Relaxed structures from a DFT study of the reaction Si-CH3 + HBr → Si-Br + CH4 of one molecule with one Si-CH3 bond in hydrogenated amorphous silicon carbonitride (SiCN:H) with 39% H (modelled as Si36N22C28H54)

They can include metastable forms, forms that only their symmetry keeps from distorting, and reference structures, such as a clean host or a free molecule. Many lattices were held, and may come from another functional. Learned potentials proposed many of the starting structures, and made any amorphous part.

A cell of the film with the gas or its products, at a minimum along the reaction's path (1 Br, 28 C, 55 H, 22 N and 36 Si atoms), relaxed in r2SCAN+rVV10:
142
Lattice="11.5256 -0.1591 -0.205 -0.1579 11.5632 0.3042 -0.2046 0.3051 11.4798" pbc="T T T"
C 0.511 6.848 0.224
H -0.012 3.522 0.31
C 5.87 3.783 0.301
Si 0.433 8.736 0.337
H 10.529 8.987 0.268
Si 5.965 1.932 0.395
H 8.448 4.921 0.39
C 5.563 7.543 0.38
H 8.178 1.118 0.533
H 4.844 4.106 0.525
H 1.509 6.544 0.565
H 5.358 6.52 0.734
Si 10.775 5.55 0.824
H 6.527 4.267 1.031
C -0.06 3.974 1.31
N 2.26 2.054 1.554
H 10.67 3.268 1.637
N 5.736 10.323 1.6
N 1.28 9.376 1.74
Si 2.98 9.642 1.724
H 2.582 4.593 1.763
N 5.656 1.438 2.003
Si 5.651 8.601 1.964
H 9.032 6.165 2.081
H 7.904 8.39 2.099
Si 1.556 3.586 2.169
N 10.039 6.197 2.248
H 10.013 9.046 2.238
H 3.643 7.33 2.323
H 5.023 2.142 2.385
N 3.382 11.128 2.595
H 1.524 6.316 2.667
C 3.928 8.318 2.733
Si 2.519 0.852 2.827
H 7.609 5.336 2.842
N 7.146 8.326 2.781
Si 5.118 11.381 2.773
H 0.062 0.47 2.866
H 4.695 4.787 3.094
C 10.507 8.906 3.206
H 6.745 2.729 3.303
Si 0.676 9.705 3.348
H 8.329 0.926 3.437
H 9.085 3.476 3.671
Si 10.319 7.107 3.684
C 0.768 11.578 3.68
H 9.962 9.538 3.903
N 3.371 1.726 4.11
C 1.262 3.917 4.104
Si 1.538 5.811 4.062
C 6.296 2.852 4.288
Si 7.944 5.496 4.286
Si 5.297 4.409 4.404
Si 7.645 8.525 4.417
Si 7.673 0.115 4.499
H 0.762 0.172 4.453
Si 3.173 8.187 4.473
N 1.517 8.745 4.532
C 5.692 11.295 4.497
Si 5.054 1.425 4.654
C 9.087 3.944 4.674
C 8.772 7.089 4.701
N 2.919 6.468 4.877
N 8.247 10.116 4.904
Si 11.041 4.372 4.975
N 6.369 5.622 5.019
C 0.035 6.396 4.989
Si 2.591 2.969 5.17
N 6.243 8.369 5.364
H 9.083 10.113 5.483
Si 7.705 2.863 5.566
C 4.06 4.05 5.714
H 9.09 6.981 5.746
Si 5.453 9.863 5.741
Si 0.762 7.929 5.915
C 3.789 9.193 5.934
N 7.806 1.118 5.975
H 3.023 9.961 6.01
Si 6.075 6.868 6.186
H 9.986 8.732 6.156
Si 3.398 5.612 6.346
H 2.38 11.39 6.314
C 4.911 1.377 6.437
H -0.141 3.99 6.515
C 11.001 8.873 6.518
H -0.226 10.081 6.596
H 1.022 1.916 6.916
C 2.072 2.24 6.903
Si 3.211 0.734 6.965
Si 5.084 3.148 6.999
N 4.564 6.696 7.003
Si 6.482 0.684 7.076
C 6.923 3.631 7.097
H 7.062 4.709 7.126
H 7.148 6.8 7.221
N 1.907 7.774 7.274
Si 3.624 8.109 7.427
C 6.103 10.432 7.385
N 2.352 5.024 7.617
H 10.979 8.676 7.593
H 7 9.857 7.65
H 7.324 3.231 8.029
Br 10.295 5.653 8.004
H 1.387 7.602 8.132
H 1.921 5.709 8.223
Si 2.575 3.438 8.31
N 4.268 3.08 8.533
N 6.369 1.296 8.712
H 9.309 6.393 8.722
Si 4.948 10.277 8.826
H 8.998 11.109 8.87
C 3.484 11.533 8.901
N 4.189 8.7 8.968
Si 4.665 1.519 9.189
H 9.599 1.113 9.269
C 9.071 0.171 9.462
H 1.018 8.874 9.486
H -0.109 10.216 9.637
Si 7.299 0.491 9.921
C 2.013 3.413 10.139
C 0.765 9.74 10.102
H 0.916 3.405 10.218
C 6.04 10.559 10.327
Si 2.229 10.898 10.253
H 9.179 4.881 10.43
H 2.334 4.414 10.482
H 0.284 6.897 10.631
H 9.424 11.211 10.585
H 2.932 7.253 10.708
Si 3.933 8.353 10.688
H 6.5 9.651 10.719
N 1.671 0.67 10.768
H 5.918 4.45 10.778
H 8.686 6.554 10.802
H 0.666 0.652 10.906
C 4.394 1.373 10.995
C 9.048 5.609 11.232
N 7.239 1.52 11.315
Si 2.565 2.012 11.346
H 6.328 7.777 11.35
C 3.318 9.956 11.429
Si 4.784 11.07 11.575

A cell of the film with the gas or its products, at a minimum along the reaction's path (1 Br, 28 C, 55 H, 22 N and 36 Si atoms), relaxed in r2SCAN+rVV10:
142
Lattice="11.5256 -0.1591 -0.205 -0.1579 11.5632 0.3042 -0.2046 0.3051 11.4798" pbc="T T T"
C 5.982 3.827 0.094
Si 0.426 8.981 0.232
H 10.508 9.155 0.179
Si 5.994 1.979 0.264
C 5.519 7.614 0.283
H 9.059 2.902 0.418
H 4.998 4.211 0.397
H 8.091 0.945 0.461
H 5.292 6.598 0.643
H 1.655 6.924 0.609
H 11.121 3.324 0.691
H 6.742 4.322 0.708
Si 10.997 5.788 0.721
C 0.312 4.3 0.972
N 2.272 2.171 1.461
C 9.078 2.886 1.505
N 5.71 10.395 1.495
Si 2.96 9.767 1.629
N 1.255 9.579 1.657
N 5.695 1.525 1.888
H 9.798 2.147 1.869
H 8.091 2.627 1.882
H 9.36 3.87 1.87
H 2.82 4.667 1.928
H 9.093 6.184 1.883
Si 5.614 8.675 1.861
H 7.862 8.415 1.981
Si 1.674 3.729 2.118
N 10.088 6.266 2.101
H 10.018 9.125 2.106
H 3.584 7.435 2.216
H 5.077 2.243 2.269
N 3.384 11.245 2.495
H 1.476 6.381 2.594
C 3.883 8.417 2.631
Si 2.517 0.961 2.732
N 7.111 8.39 2.674
Si 5.121 11.476 2.666
H 0.057 0.598 2.795
H 7.646 5.38 2.769
H 4.745 4.88 2.994
C 10.489 8.995 3.087
H 6.754 2.814 3.231
C 0.917 0.14 3.31
Si 0.649 9.835 3.273
H 8.325 0.997 3.366
Si 10.31 7.192 3.564
H 9.107 3.544 3.686
H 9.901 9.61 3.766
N 3.371 1.829 4.012
C 1.236 4.001 4.042
Si 1.506 5.888 3.995
C 6.301 2.931 4.212
Si 7.947 5.566 4.218
Si 5.308 4.491 4.314
Si 7.62 8.6 4.303
Si 7.659 0.194 4.413
H 0.763 0.321 4.384
Si 3.139 8.28 4.375
N 1.479 8.842 4.443
C 5.68 11.381 4.394
Si 5.049 1.511 4.558
C 8.765 7.174 4.582
C 9.084 4.037 4.668
N 2.892 6.559 4.783
N 8.224 10.19 4.8
N 6.373 5.702 4.941
C 0.003 6.486 4.905
Si 11.015 4.473 4.959
Si 2.586 3.058 5.081
N 6.22 8.447 5.253
H 9.053 10.187 5.387
Si 7.699 2.94 5.51
C 4.058 4.138 5.613
H 9.106 7.098 5.623
Si 5.432 9.942 5.631
Si 0.739 8.009 5.828
C 3.768 9.276 5.83
N 7.796 1.189 5.895
H 10.021 8.932 5.947
H 3.006 10.048 5.912
Si 6.069 6.955 6.096
Si 3.393 5.696 6.245
H 2.374 11.475 6.204
C 4.901 1.459 6.337
H -0.153 4.156 6.519
C 10.956 8.863 6.489
H 1.013 2.004 6.809
C 2.066 2.319 6.798
Si 3.201 0.817 6.858
Si 5.077 3.23 6.902
N 4.552 6.784 6.899
H -0.183 10.028 6.902
Si 6.465 0.753 6.979
C 6.907 3.706 7.029
H 7.053 4.784 7.057
H 7.139 6.902 7.13
N 1.887 7.847 7.179
Si 3.602 8.188 7.32
C 6.078 10.503 7.277
N 2.351 5.1 7.509
H 10.714 8.397 7.453
H 6.969 9.921 7.547
H 7.29 3.304 7.967
H 1.869 5.777 8.085
H 1.379 7.746 8.055
Si 2.576 3.513 8.197
N 4.265 3.157 8.43
N 6.356 1.353 8.616
Si 4.914 10.346 8.71
H 8.964 11.088 8.728
C 3.471 11.621 8.793
N 4.148 8.78 8.86
H 9.563 1.105 9.102
Si 4.657 1.594 9.087
C 9.04 0.163 9.31
H 0.872 9.056 9.359
H -0.146 10.48 9.535
Si 7.277 0.491 9.789
C 2.019 3.483 10.014
C 0.704 9.943 9.974
H 0.922 3.448 10.083
Si 2.219 11.013 10.142
C 5.998 10.59 10.208
H 2.331 4.494 10.334
H 9.398 11.216 10.438
H 5.936 4.423 10.529
Br 9.172 5.952 10.588
H 0.53 7.11 10.606
H 2.921 7.319 10.575
Si 3.901 8.433 10.581
H 6.446 9.67 10.584
H 0.661 0.803 10.745
N 1.673 0.776 10.683
C 4.387 1.45 10.893
N 7.22 1.463 11.206
Si 2.574 2.11 11.25
H 6.287 7.822 11.264
C 3.28 10.04 11.323
H 0.622 4.618 11.486
Si 4.766 11.138 11.465
C 0.467 7.439 11.652

A cell of the film after the reaction, with the volatile product taken out (1 Br, 27 C, 51 H, 22 N and 36 Si atoms), relaxed in r2SCAN+rVV10:
137
Lattice="11.5256 -0.1591 -0.205 -0.1579 11.5632 0.3042 -0.2046 0.3051 11.4798" pbc="T T T"
H 0.035 3.625 0.187
C 5.945 3.875 0.173
Si 0.464 8.86 0.224
H 10.545 9.035 0.153
Si 5.995 2.027 0.288
C 5.563 7.636 0.268
H 8.228 1.246 0.391
H 4.973 4.244 0.531
H 5.353 6.614 0.619
H 1.641 6.725 0.551
Si 10.921 5.69 0.718
H 6.728 4.354 0.772
C -0.028 4.087 1.178
N 2.262 2.151 1.457
H 10.672 3.416 1.493
N 5.733 10.413 1.496
N 1.284 9.506 1.636
Si 2.985 9.75 1.619
H 2.599 4.69 1.709
N 5.668 1.535 1.894
H 9.075 6.091 1.945
Si 5.646 8.689 1.852
H 7.891 8.37 1.979
Si 1.569 3.677 2.087
N 10.07 6.279 2.086
H 10.031 9.123 2.087
H 3.628 7.429 2.211
H 5.029 2.239 2.268
N 3.387 11.231 2.493
H 1.489 6.389 2.579
C 3.918 8.414 2.624
Si 2.52 0.948 2.73
H 7.626 5.428 2.721
N 7.137 8.398 2.667
Si 5.123 11.48 2.664
H 0.061 0.574 2.779
H 4.686 4.873 2.984
C 10.505 8.99 3.065
H 6.744 2.824 3.193
Si 0.67 9.809 3.245
C 0.923 0.114 3.285
H 8.326 1.028 3.321
Si 10.317 7.193 3.547
H 9.092 3.571 3.567
H 9.932 9.614 3.748
N 3.37 1.822 4.011
C 1.251 4.002 4.025
Si 1.522 5.892 3.978
C 6.295 2.948 4.178
Si 7.937 5.588 4.17
Si 5.293 4.501 4.292
Si 7.644 8.619 4.294
Si 7.673 0.215 4.383
H 0.766 0.268 4.364
Si 3.163 8.284 4.366
N 1.501 8.841 4.433
C 5.693 11.393 4.388
Si 5.056 1.521 4.548
C 9.082 4.042 4.568
C 8.774 7.179 4.57
N 2.906 6.563 4.774
N 8.249 10.215 4.773
Si 11.018 4.473 4.912
N 6.363 5.721 4.896
C 0.016 6.488 4.888
Si 2.592 3.061 5.078
N 6.249 8.467 5.251
H 9.081 10.219 5.357
Si 7.703 2.958 5.456
C 4.063 4.146 5.609
H 9.111 7.083 5.61
Si 5.455 9.959 5.63
Si 0.759 8.009 5.815
C 3.79 9.289 5.821
N 7.81 1.214 5.861
H 10.036 8.931 5.936
H 3.026 10.059 5.9
Si 6.082 6.964 6.071
Si 3.403 5.708 6.241
H 2.387 11.486 6.217
C 4.918 1.474 6.33
H 11.327 3.981 6.274
C 10.974 8.863 6.475
H 1.029 2.012 6.824
C 2.079 2.334 6.809
Si 3.22 0.831 6.864
Si 5.092 3.246 6.892
N 4.569 6.796 6.886
H -0.166 10.028 6.888
Si 6.49 0.778 6.966
C 6.929 3.729 6.987
H 7.069 4.808 7.017
H 7.159 6.886 7.095
N 1.912 7.861 7.168
Si 3.629 8.205 7.315
C 6.109 10.527 7.273
H 10.734 8.397 7.44
N 2.362 5.118 7.511
H 7.003 9.946 7.539
H 7.33 3.33 7.919
H 1.4 7.737 8.039
H 1.897 5.799 8.095
Si 2.588 3.536 8.211
N 4.281 3.178 8.427
N 6.381 1.387 8.603
Si 4.956 10.373 8.716
H 9.008 11.184 8.761
C 3.497 11.634 8.797
N 4.191 8.801 8.854
Si 4.681 1.617 9.084
H 9.61 1.191 9.156
C 9.081 0.25 9.35
H 0.999 9 9.361
H -0.111 10.35 9.536
Si 7.311 0.575 9.81
C 2.033 3.519 10.041
C 0.766 9.866 9.986
H 0.936 3.51 10.118
Si 2.242 11.006 10.144
C 6.046 10.649 10.218
H 2.358 4.519 10.383
H 9.429 11.29 10.476
H 5.861 4.503 10.613
Br 9.077 5.846 10.617
H 0.477 6.987 10.57
H 2.947 7.347 10.578
Si 3.94 8.451 10.574
H 6.507 9.739 10.605
N 1.687 0.778 10.663
H 0.679 0.773 10.78
C 4.411 1.474 10.892
N 7.253 1.59 11.21
Si 2.583 2.115 11.246
H 6.332 7.865 11.247
C 3.32 10.054 11.32
Si 4.793 11.164 11.467
C 0.449 7.285 11.629

A cell of the film after the reaction, with the volatile product taken out (1 Br, 27 C, 51 H, 22 N and 36 Si atoms), relaxed in r2SCAN+rVV10:
137
Lattice="11.5256 -0.1591 -0.205 -0.1579 11.5632 0.3042 -0.2046 0.3051 11.4798" pbc="T T T"
H 0.027 3.623 0.191
C 5.945 3.877 0.182
Si 0.463 8.863 0.224
H 10.543 9.037 0.152
Si 5.993 2.029 0.293
C 5.559 7.637 0.267
H 8.252 1.299 0.361
H 4.977 4.246 0.549
H 5.349 6.615 0.617
H 1.641 6.731 0.56
Si 10.921 5.693 0.718
H 6.734 4.355 0.775
C -0.032 4.089 1.181
N 2.261 2.153 1.459
H 10.668 3.423 1.501
N 5.729 10.413 1.498
N 1.282 9.509 1.636
Si 2.983 9.752 1.619
H 2.595 4.691 1.707
N 5.66 1.536 1.898
Si 5.643 8.689 1.851
H 9.076 6.068 1.956
H 7.886 8.333 1.981
Si 1.566 3.679 2.087
N 10.068 6.28 2.086
H 10.027 9.124 2.087
H 3.625 7.429 2.211
H 5.015 2.236 2.267
N 3.384 11.232 2.495
H 1.487 6.391 2.581
C 3.915 8.415 2.624
Si 2.517 0.949 2.732
H 7.625 5.43 2.722
N 7.132 8.392 2.667
Si 5.12 11.48 2.667
H 0.058 0.576 2.781
H 4.684 4.877 2.985
C 10.504 8.99 3.064
H 6.741 2.826 3.192
Si 0.668 9.81 3.245
C 0.921 0.115 3.287
H 8.321 1.031 3.32
Si 10.316 7.194 3.546
H 9.091 3.574 3.567
H 9.931 9.613 3.748
N 3.368 1.824 4.013
C 1.249 4.004 4.025
Si 1.521 5.894 3.979
C 6.294 2.95 4.178
Si 7.935 5.59 4.172
Si 5.292 4.503 4.293
Si 7.641 8.619 4.293
Si 7.67 0.216 4.381
H 0.763 0.269 4.366
Si 3.161 8.285 4.366
N 1.5 8.843 4.433
C 5.691 11.394 4.39
Si 5.054 1.523 4.548
C 9.081 4.043 4.568
C 8.772 7.181 4.569
N 2.904 6.565 4.775
N 8.246 10.216 4.77
Si 11.016 4.475 4.912
N 6.362 5.722 4.897
C 0.014 6.49 4.889
Si 2.591 3.063 5.079
N 6.247 8.469 5.252
H 9.078 10.219 5.354
Si 7.702 2.959 5.456
C 4.061 4.148 5.61
H 9.111 7.086 5.609
Si 5.454 9.96 5.631
Si 0.757 8.012 5.815
C 3.788 9.291 5.821
N 7.808 1.214 5.86
H 10.034 8.935 5.931
H 3.025 10.062 5.899
Si 6.08 6.967 6.073
Si 3.402 5.709 6.242
H 2.385 11.487 6.219
C 4.916 1.476 6.33
H 11.325 3.983 6.275
C 10.972 8.869 6.472
H 1.028 2.014 6.826
C 2.078 2.336 6.811
Si 3.219 0.833 6.865
Si 5.091 3.248 6.893
N 4.567 6.798 6.887
H -0.168 10.035 6.88
Si 6.488 0.779 6.966
C 6.929 3.73 6.987
H 7.068 4.808 7.017
H 7.157 6.888 7.097
N 1.91 7.864 7.169
Si 3.627 8.208 7.315
C 6.107 10.528 7.274
H 10.732 8.407 7.439
N 2.361 5.12 7.512
H 7.001 9.947 7.539
H 7.329 3.331 7.92
H 1.397 7.736 8.039
H 1.898 5.802 8.097
Si 2.588 3.538 8.212
N 4.281 3.18 8.427
N 6.38 1.388 8.602
Si 4.955 10.376 8.717
H 9.009 11.191 8.767
C 3.497 11.637 8.799
N 4.189 8.803 8.854
Si 4.681 1.619 9.085
H 9.609 1.197 9.163
C 9.08 0.256 9.356
H 0.997 9.004 9.36
H -0.112 10.354 9.538
Si 7.309 0.578 9.812
C 2.036 3.523 10.044
C 0.765 9.869 9.986
H 0.939 3.525 10.124
Si 2.24 11.008 10.144
C 6.045 10.652 10.22
H 2.371 4.521 10.383
H 9.427 11.296 10.482
H 5.852 4.506 10.621
Br 9.082 5.856 10.611
H 0.483 6.987 10.574
H 2.943 7.35 10.577
Si 3.938 8.453 10.574
H 6.507 9.742 10.607
N 1.687 0.781 10.662
H 0.679 0.775 10.783
C 4.412 1.477 10.893
N 7.249 1.592 11.212
Si 2.583 2.117 11.247
H 6.328 7.866 11.245
C 3.318 10.057 11.321
Si 4.791 11.166 11.469
C 0.451 7.288 11.632

A cell of the film with the gas or its products, at a minimum along the reaction's path (1 Br, 28 C, 55 H, 22 N and 36 Si atoms), relaxed in r2SCAN+rVV10:
142
Lattice="11.2505 -0.0813 -0.3651 -0.0861 11.3931 0.3412 -0.3669 0.3356 11.7494" pbc="T T T"
Si 7.434 0.178 -0.211
H 2.92 0.136 0.03
H 9.247 2.789 0.021
C 9.517 3.853 0.046
Si 10.946 8.036 0.106
H 0.143 5.879 0.281
Si 3.977 6.321 0.336
Si 2.509 8.693 0.343
Si 5.427 8.992 0.368
H 9.265 9.621 0.465
N 9.45 8.643 0.669
Si 8.139 7.509 0.92
N 0.971 9.272 0.851
N 2.608 7.123 1.044
H 9.62 4.151 1.091
N -0.03 6.478 1.089
Br 4.76 2.184 1.161
N 3.915 9.439 1.17
H 4.37 0.814 1.328
H 6.007 5.157 1.253
C 7.602 0.006 1.626
C 5.152 5.682 1.697
C 6.589 8.339 1.651
H 8.664 0.185 1.836
H 9.645 6.206 2.022
H 7.055 0.824 2.107
Si 1.329 6.696 2.132
H 4.572 4.94 2.265
N 8.715 6.561 2.265
Si 0.897 9.546 2.545
Si 5.721 7.072 2.843
H 9.277 9.371 2.751
Si 7.04 9.785 2.808
H -0.089 10.618 2.777
H 10.967 4.597 2.983
Si 3.914 9.273 2.953
N 0.518 7.956 3.104
H 2.035 1.115 3.275
N 2.106 5.664 3.25
N 2.379 9.915 3.378
H 4.026 3.056 3.477
H 9.687 1.062 3.584
H 9.367 4.16 3.563
H 1.72 4.804 3.636
N 4.186 7.622 3.584
C 8.617 9.222 3.625
C 5.395 10.169 3.689
H 5.263 11.26 3.703
C 10.431 4.178 3.837
Si 8.577 7.35 3.834
H 10.754 3.143 3.961
N 6.897 6.969 4.143
C 1.854 0.894 4.332
H 5.222 2.068 4.339
Si 3.033 6.58 4.432
C 9.34 0.628 4.528
C 4.371 2.748 4.468
H 8.279 0.886 4.646
H 0.842 1.252 4.553
H 6.021 4.899 4.612
H 5.419 9.847 4.739
Si 0.303 7.978 4.816
Si 9.515 10.165 4.931
Si 1.789 10.486 4.925
H 6.526 6.894 5.084
C 10.007 6.963 5.098
H 9.884 1.122 5.344
Si 2.945 1.969 5.338
C 0.077 9.809 5.315
Si 4.941 4.266 5.381
Si 10.496 5.179 5.412
N 1.889 7.482 5.386
N 1.851 3.261 5.585
N 3.603 5.398 5.584
H 0.933 2.917 5.856
H 8.244 4.526 6.094
Si 2.275 4.624 6.509
H 7.894 9.242 6.534
C 9.241 4.449 6.551
C 8.975 9.459 6.584
C 2.425 9.989 6.61
H 9.454 3.381 6.714
N 0.719 5.283 6.72
H 5.014 10.743 6.679
H 6.384 2.95 6.785
Si 9.883 7.816 6.828
N 3.511 1.349 6.891
C 5.564 3.648 7.032
Si 2.109 8.09 6.984
H 6.746 6.032 7.108
Si 0.616 9.994 7.133
H 0.643 6.003 7.444
Si 3.728 10.997 7.395
H 8.888 0.538 7.568
H 4.249 7.449 7.631
C 0.418 8.231 7.796
Si 4.195 2.681 7.867
H 6.418 8.279 7.95
Si 6.333 4.982 8.101
N 9.03 6.987 8.135
Si 9.287 10.528 8.075
C 2.997 4.139 8.158
Si 9.238 5.243 8.229
C 3.308 7.419 8.201
H 6.404 11.114 8.386
H 2.118 3.791 8.727
C -0.091 10.678 8.722
H 0.286 0.258 8.788
H 10.53 4.936 8.919
N 6.03 8.519 8.864
H 6.043 1.75 8.992
N 3.879 10.422 9.028
H 7.972 3.409 9.117
C 7.813 4.498 9.132
Si 3.572 5.693 9.08
N 5.308 5.788 9.241
C 4.994 1.847 9.299
Si 6.599 10.08 9.431
Si 3.511 8.745 9.547
Si 0.445 8.97 9.512
C 8.409 9.719 9.492
Si 8.861 7.897 9.647
Si 5.921 7.229 10.032
H 4.995 2.521 10.165
N 10.528 8.131 10.169
H 8.91 10.184 10.34
Si 4.266 11.611 10.258
N 1.975 8.961 10.358
H 1.838 11.604 10.506
H 2.589 1.791 10.61
C 2.716 0.709 10.73
C 2.922 5.45 10.824
Si 7.756 5.068 10.912
H 1.825 5.518 10.851
C 7.637 6.982 10.895
H 8.437 0.282 10.992
H 3.174 4.402 11.04
C 4.516 7.958 10.998
C 5.77 10.723 11.053
H 6.822 1.928 11.191
H 10.12 4.284 11.298
H 6.522 4.552 11.564

A cell of the film with the gas or its products, at a minimum along the reaction's path (1 Br, 28 C, 55 H, 22 N and 36 Si atoms), relaxed in r2SCAN+rVV10:
142
Lattice="11.2505 -0.0813 -0.3651 -0.0861 11.3931 0.3412 -0.3669 0.3356 11.7494" pbc="T T T"
Si 7.552 0.132 -0.165
H 9.184 2.836 0.136
C 9.488 3.888 0.123
Si 11.069 8.002 0.087
H 0.512 0.262 0.226
H 0.257 5.847 0.254
Si 4.107 6.291 0.312
Si 2.632 8.665 0.332
C 0.135 1.27 0.396
Si 5.546 8.957 0.358
H 9.41 9.608 0.464
N 9.578 8.621 0.644
H 10.546 1.158 0.728
H 0.926 1.895 0.819
N 1.092 9.23 0.842
Si 8.256 7.509 0.902
N 2.718 7.075 1.003
N 0.082 6.441 1.065
H 9.519 4.242 1.153
H 6.138 5.134 1.218
N 4.044 9.369 1.165
C 6.709 8.329 1.645
C 7.431 0.058 1.671
C 5.288 5.658 1.67
H 6.584 0.695 1.958
H 9.773 6.218 2.001
H 8.329 0.539 2.077
Si 1.446 6.654 2.104
H 4.709 4.905 2.225
N 8.839 6.56 2.246
Si 1.016 9.5 2.534
H 9.376 9.41 2.708
Si 5.843 7.043 2.822
Si 7.108 9.771 2.837
H 0.027 10.56 2.78
H 11.057 4.598 2.948
Si 4.027 9.228 2.943
N 0.634 7.908 3.087
H 2.246 1.033 3.206
N 2.217 5.624 3.227
H 4.27 2.946 3.347
N 2.495 9.857 3.368
H 9.884 1.04 3.542
H 9.479 4.128 3.557
H 1.836 4.761 3.608
N 4.3 7.569 3.551
C 8.733 9.249 3.593
C 10.547 4.168 3.811
Si 8.703 7.361 3.806
C 5.484 10.071 3.773
H 10.894 3.14 3.93
H 5.349 11.154 3.88
N 7.025 6.977 4.123
C 2.023 0.864 4.265
H 5.415 2.021 4.348
H 1.012 1.251 4.435
C 4.553 2.701 4.379
Si 3.151 6.544 4.399
C 9.52 0.633 4.492
H 6.149 4.9 4.54
H 8.468 0.927 4.605
Si 0.433 7.954 4.799
H 5.489 9.641 4.782
Si 9.654 10.166 4.906
Si 1.922 10.462 4.903
H 6.663 6.875 5.066
C 10.128 6.959 5.079
H 10.081 1.124 5.299
Si 3.109 1.946 5.264
Si 5.078 4.245 5.304
C 0.211 9.792 5.297
Si 10.621 5.169 5.385
N 2.019 7.455 5.368
N 2.009 3.232 5.528
N 3.736 5.362 5.54
H 1.097 2.869 5.797
H 8.381 4.506 6.087
C 9.381 4.441 6.54
Si 2.412 4.591 6.468
H 8.029 9.258 6.523
C 9.112 9.466 6.563
C 2.556 9.976 6.596
H 6.527 2.942 6.728
H 9.605 3.376 6.71
N 0.854 5.247 6.681
H 5.152 10.692 6.728
N 3.672 1.342 6.832
Si 10.011 7.813 6.807
C 5.705 3.642 6.963
H 6.896 6.025 7.045
Si 2.234 8.072 6.963
Si 0.749 9.979 7.118
H 0.781 5.947 7.425
Si 3.848 10.993 7.386
H 9.038 0.545 7.548
H 4.373 7.451 7.617
Si 4.343 2.676 7.811
C 0.545 8.215 7.777
H 6.489 8.308 7.898
Si 6.468 4.984 8.037
C 3.138 4.121 8.12
N 9.151 6.988 8.112
Si 9.441 10.535 8.054
Si 9.368 5.244 8.214
C 3.432 7.419 8.187
H 6.54 11.115 8.385
H 2.275 3.756 8.702
C 0.057 10.667 8.711
N 6.148 8.539 8.831
H 6.232 1.75 8.888
H 10.653 4.943 8.92
Si 3.708 5.678 9.046
H 8.096 3.412 9.097
C 7.933 4.501 9.099
N 3.964 10.459 9.052
H 0.384 11.619 9.141
C 5.194 1.852 9.232
N 5.444 5.8 9.17
Si 6.763 10.068 9.412
Si 3.625 8.742 9.544
Si 0.573 8.955 9.495
C 8.563 9.725 9.472
Si 8.991 7.893 9.627
Si 6.041 7.233 9.986
H 5.223 2.536 10.089
N 10.657 8.109 10.148
Si 4.527 11.611 10.212
N 2.096 8.948 10.346
H 9.056 10.187 10.328
H 10.688 1.956 10.833
H 1.996 5.404 10.841
C 3.094 5.399 10.8
Si 7.814 5.087 10.872
C 7.744 6.998 10.861
H 3.405 4.363 11.004
C 4.641 7.938 10.97
C 5.933 10.684 11.039
H 7.006 1.871 11.143
Br 2.916 1.011 11.152
H 10.126 4.264 11.448
H 6.536 4.597 11.453
H 8.503 11.559 11.542
